Relaxed surfaces of Sc3IrO (Cmcm)

Miller indices refer to the conventional cell with roughly a = 3.3 Å, b = 11.5 Å, c = 8.5 Å. A slab's termination, or an adsorbate's site, needn't be the most stable one. Unless it was free, the lattice is the bulk crystal's, which may come from another functional.

A (134) slab (14 Ir, 14 O and 42 Sc atoms), relaxed in r2SCAN:
70
Lattice="7.5949 0 0 0.9783 13.1142 0 0 0 27.3205" pbc="T T F"
Sc 0.808 1.003 7.672
Ir 3.436 1.028 7.793
Sc 3.855 11.216 7.884
Sc 5.449 2.218 8.747
O 7.64 2.61 8.804
O 3.845 9.27 8.859
Sc 2.441 3.244 9.081
Sc 6.898 12.204 9.078
Ir 1.925 12.154 9.3
Sc 1.826 9.46 9.44
Sc 4.164 7.3 9.762
Sc 7.17 4.361 10.094
Sc 3.167 0.301 10.178
Ir 4.537 4.542 10.168
O 5.499 0.816 10.435
O 2.162 7.49 10.462
Sc 4.717 10.309 10.601
Sc 0.124 1.355 10.747
Ir 7.387 10.33 10.944
Sc 7.443 7.581 11.007
Sc 2.238 5.412 11.418
Ir 2.307 2.664 11.701
Sc 5.011 2.517 11.816
O 7.601 5.514 11.918
Sc 2.023 11.525 11.888
O 4.278 12.046 12.07
Ir 5.281 8.338 12.312
Sc 2.598 8.475 12.293
Sc 6.512 12.538 12.266
Sc 5.35 5.638 12.504
Sc 7.706 3.438 13.125
Sc 2.834 0.604 13.415
Ir 0.148 0.714 13.386
Sc 7.473 9.609 13.494
O 5.452 3.57 13.66
O 2.143 10.127 13.66
Sc 4.409 10.645 13.826
Ir 3.16 6.426 13.935
Sc 8.069 6.536 13.905
Sc 3.197 3.702 14.196
Sc 5.553 1.501 14.817
Sc 1.689 11.779 15.028
Ir 6.601 11.916 15.008
Sc 5.369 7.715 15.055
O 7.604 8.208 15.25
O 3.302 1.625 15.402
Sc 2.264 8.729 15.432
Sc 5.892 4.622 15.505
Ir 1.001 4.476 15.62
Sc 1.07 1.727 15.903
Sc 4.439 12.672 16.314
Ir 4.495 9.924 16.377
Sc 3.184 5.785 16.574
Sc 7.165 9.944 16.72
O 5.404 6.323 16.885
O 2.124 12.764 16.859
Sc 7.737 6.839 17.143
Ir 6.366 2.598 17.153
Sc 3.733 2.779 17.227
Sc 7.717 12.953 17.558
Sc 2.461 10.794 17.881
Ir 2.361 8.1 18.021
Sc 0.867 3.896 18.239
Sc 4.983 8.049 18.243
O 3.264 4.529 18.516
O 8.036 10.984 18.461
Sc 5.454 4.922 18.573
Sc 8.027 9.037 19.436
Ir 7.468 6.112 19.527
Sc 2.5 6.137 19.648

A (011) slab (6 Ir, 6 O and 18 Sc atoms), relaxed in r2SCAN with the first 12 atoms held:
30
Lattice="3.2943 0 0 0 14.3147 0 0 0 25.1705" pbc="T T F"
Sc 0 5.038 10.89
Sc 1.647 7.727 10.865
Sc 0 10.493 11.64
Sc 1.647 13.182 11.615
Sc 1.647 2.735 12.457
Ir 0 0.605 12.892
O 0 4.276 12.96
Ir 0 7.948 13.029
O 1.647 11.434 12.96
Sc 1.647 5.817 13.464
Sc 1.647 9.685 14.305
Sc 0 12.374 14.281
Sc 0 3.293 7.609
Sc 0 8.816 8.183
Sc 1.647 6.002 8.387
Sc 0 12.347 9.086
O 0 6.858 9.428
Ir 1.647 3.348 9.53
Ir 1.647 10.27 9.563
O 1.647 13.917 9.597
Sc 0 1.103 9.987
Sc 1.647 0.86 15.059
Sc 0 3.485 15.138
Sc 0 7.443 15.867
Ir 1.647 5.38 16.025
O 0 1.599 16.258
Ir 1.647 12.668 16.347
O 1.647 8.974 16.368
Sc 0 10.536 16.825
Sc 0 0.009 17.544

A (021) slab (6 Ir, 6 O and 18 Sc atoms), relaxed in r2SCAN with the first 15 atoms held:
30
Lattice="3.2943 0 0 1.6471 10.2525 0 0 0 30.5767" pbc="T T F"
Ir 1.647 6.684 11.807
Sc 1.647 1.837 12.218
O 3.294 9.993 12.904
Sc 3.294 7.897 13.59
Ir 3.294 3.05 14.001
Sc 1.647 5.204 14.3
Sc 3.294 0.188 14.462
O 3.294 6.489 15.288
Sc 1.647 2.538 16.114
Sc 1.647 7.775 16.276
Ir 3.294 9.928 16.576
Sc 3.294 5.082 16.987
O 3.294 2.985 17.673
Sc 3.294 0.889 18.358
Ir 1.647 6.295 18.769
Sc 1.647 9.61 7.515
Ir 3.294 10.037 9.337
Sc 3.294 1.943 9.565
Sc 3.294 7.347 9.827
O 1.647 3.179 10.521
Sc 3.294 4.5 11.427
Sc 1.647 9.564 11.414
Sc 3.294 8.437 19.126
Sc 1.647 3.463 19.214
O 1.647 9.721 20.018
Sc 1.647 0.73 21.008
Sc 3.294 5.712 21.125
Ir 3.294 2.815 21.191
O 1.647 5.62 22.34
Sc 1.647 3.749 22.949

A (001) slab (8 Ir, 8 O and 24 Sc atoms), relaxed in r2SCAN:
40
Lattice="5.9982 0 0 -1.8092 6.3352 0 0 0 31.8527" pbc="T T F"
O 0.72 0.218 7.553
Sc 1.494 2.013 8.04
Sc 0.483 5.391 8.021
Sc 3.737 6.189 9.211
Sc 4.563 3.03 9.534
Ir 2.09 4.036 9.704
Ir 3.074 0.845 9.763
Sc 1.074 1.999 11.205
Sc 0.146 5.194 11.214
O 0.097 0.018 11.73
O -0.85 3.19 11.662
Sc 3.213 4.376 12.125
Sc 4.162 1.163 12.158
Sc 0.632 0.182 13.829
Ir 2.231 2.358 13.787
Sc -0.283 3.344 13.82
Ir 1.323 5.513 13.796
Sc 4.063 1.16 15.392
Sc 3.161 4.331 15.387
O -0.001 0.004 15.933
O -0.904 3.164 15.92
Sc 1.031 2.008 16.461
Sc 0.124 5.172 16.466
Sc 4.461 2.986 18.023
Sc 3.568 6.158 18.033
Ir 2.862 0.81 18.066
Ir 1.961 3.99 18.056
Sc 0.932 2.005 19.695
Sc 0.071 5.127 19.728
O 4.997 3.149 20.122
O 4.134 6.313 20.191
Sc 4.019 1.169 20.647
Sc 3.138 4.309 20.639
Ir 2.02 2.322 22.09
Ir 1.195 5.467 22.148
Sc 0.531 0.138 22.318
Sc -0.453 3.314 22.642
Sc 3.6 1.154 23.813
Sc 2.801 4.112 23.831
O 4.374 2.95 24.3
